Relaxed point defects in In4Sn3O12 (P-1)

Each is one defect in a periodic cell, named by the atoms that it adds and removes. Nearby atoms may have rearranged, and its site needn't be the most stable one. Unless it was free, the lattice is the bulk crystal's, which may come from another functional.

One interstitial H atom (HIn16O48Sn12), relaxed in r2SCAN with the lattice free:
77
Lattice="-5.1952 -6.2077 -0.0083 -7.2401 6.2078 -0.0142 -14.5119 -9.9972 -12.1406" pbc="T T T"
O -18.289 -13.793 -11.678
O -21.518 -9.095 -11.726
O -15.342 -9.105 -11.672
O -19.292 -7.563 -11.682
In -23.423 -8.205 -11.536
In -17.207 -8.159 -11.489
Sn -21.407 -11.111 -11.05
Sn -15.224 -11.124 -10.982
O -17.317 -10.891 -10.959
O -18.319 -4.627 -10.985
O -22.142 -6.776 -10.224
O -15.908 -6.751 -10.208
In -20.295 -8 -9.902
In -14.05 -7.991 -9.856
O -20.093 -10.209 -9.7
O -13.863 -10.2 -9.7
O -17.898 -8.572 -9.459
O -18.925 -2.368 -9.477
Sn -18.134 -10.584 -9.079
Sn -19.16 -4.383 -9.087
O -19.565 -6.363 -8.651
O -16.209 -11.064 -8.584
O -13.303 -6.36 -8.611
O -17.265 -4.896 -8.533
In -16.95 -7.021 -8.301
In -10.755 -7.012 -8.303
O -15.089 -8.197 -7.963
O -16.123 -2.016 -7.986
In -15.885 -3.962 -7.251
O -12.676 -10.301 -7.155
In -14.853 -10.16 -7.226
O -13.69 -4.096 -7.151
Sn -13.907 -6.903 -6.686
Sn -14.978 -0.705 -6.728
O -11.894 -7.553 -6.593
O -9.561 -6.038 -6.578
O -12.94 -1.326 -6.595
O -15.733 -6.011 -6.509
O -17.438 -4.003 -5.57
O -11.186 -3.969 -5.597
O -15.058 -2.487 -5.558
Sn -12.023 -9.323 -5.456
O -14.031 -8.667 -5.536
Sn -13.027 -3.132 -5.45
O -13.237 -5.905 -4.983
In -12.266 0.107 -4.954
O -14.386 0.287 -5.015
In -11.052 -6.05 -4.949
H -15.333 -5.216 -4.878
O -10.852 -7.994 -4.162
O -11.883 -1.8 -4.169
O -10.527 1.039 -3.969
In -16.241 -2.913 -3.879
In -10.006 -2.991 -3.842
O -9.711 -5.136 -3.585
O -13.605 -3.667 -3.502
O -7.4 -3.651 -3.506
Sn -7.801 -5.617 -3.053
Sn -8.705 0.557 -3.007
O -7.999 -7.632 -2.664
O -9.052 -1.434 -2.662
O -13.003 0.231 -2.547
O -6.817 0.164 -2.409
In -12.881 -2.021 -2.246
In -6.647 -2.047 -2.236
O -4.759 -3.314 -1.975
O -11.026 -3.263 -1.928
O -9.729 0.899 -1.274
O -8.605 -5.345 -1.17
Sn -5.5 1.089 -1.104
Sn -11.809 1.083 -1.036
In -9.765 -1.853 -0.628
In -3.517 -1.862 -0.618
O -7.655 -2.457 -0.453
O -5.41 -0.957 -0.456
O -8.684 3.731 -0.453
O -11.672 -0.939 -0.444
